Relaxed structures: Fm-3m Co2FeSi(110) on Fm-3m Al(110)

1 cell of Co2FeSi(110) on 2 of Al(110), with [1-10] along [001]; the film is strained by +0.7% and +0.7% in the plane and −0.8% along its normal. The learned potential PET-MAD placed the film on the substrate, for up to three pairs of terminations. DFT then relaxed up to 6 Å on each side of the interface, with the rest of the substrate held and the rest of the film rigid, and the same atoms of each slab alone.

The interface (18 Al, 12 Co, 6 Fe and 6 Si atoms), relaxed in r2SCAN+rVV10:
42
Lattice="0 3.9777 0 -5.6254 0 0 0 0 36" pbc="T T F"
Al -2.813 0.001 6.556
Al 0 0.001 6.556
Al -4.22 1.988 7.875
Al -1.407 1.988 7.875
Al -5.624 3.976 9.348
Al -2.812 3.976 9.348
Al -4.218 1.987 10.717
Al -1.405 1.987 10.717
Al -2.813 0 12.158
Al 0 0 12.158
Al -4.214 1.99 13.623
Al -1.412 1.99 13.623
Al -2.813 0.001 15.028
Al -0.001 0.001 15.04
Al -4.224 1.99 16.465
Al -1.404 1.99 16.465
Al -2.815 0.002 17.815
Al -0.002 0.002 17.822
Fe -0.003 1.992 19.641
Co -4.205 0.003 19.811
Co -1.425 0.003 19.811
Si -2.815 1.992 19.84
Si -0.003 0.003 21.716
Co -4.236 1.992 21.728
Co -1.394 1.992 21.728
Fe -2.815 0.003 21.755
Co -4.23 0.004 23.701
Co -1.401 0.004 23.701
Si -2.815 1.993 23.69
Fe -0.003 1.993 23.691
Fe -2.816 0.004 25.655
Si -0.003 0.004 25.655
Co -4.222 1.993 25.655
Co -1.409 1.993 25.655
Co -4.222 0.004 27.616
Co -1.409 0.004 27.616
Si -2.816 1.993 27.616
Fe -0.003 1.993 27.616
Fe -2.816 0.004 29.576
Si -0.003 0.004 29.576
Co -4.222 1.993 29.576
Co -1.409 1.993 29.576

The strained slab of Fm-3m Co2FeSi(110) alone (12 Co, 6 Fe and 6 Si atoms), relaxed in r2SCAN+rVV10:
24
Lattice="0 3.9777 0 -5.6254 0 0 0 0 23.04" pbc="T T F"
Si -2.82 2.001 6.6
Fe -0.008 2.002 6.598
Co -4.181 0.018 6.697
Co -1.46 0.007 6.697
Si -0.008 0.013 8.537
Fe -2.82 0.013 8.592
Co -4.235 2 8.6
Co -1.406 2.003 8.6
Si -2.821 2.001 10.54
Fe -0.008 2.001 10.539
Co -4.238 0.013 10.555
Co -1.403 0.012 10.555
Fe -2.821 0.013 12.5
Si -0.008 0.013 12.5
Co -4.227 2.001 12.5
Co -1.414 2.001 12.5
Co -4.227 0.013 14.461
Co -1.414 0.013 14.461
Si -2.821 2.001 14.461
Fe -0.008 2.001 14.461
Fe -2.821 0.013 16.421
Si -0.008 0.013 16.421
Co -4.227 2.001 16.421
Co -1.414 2.001 16.421
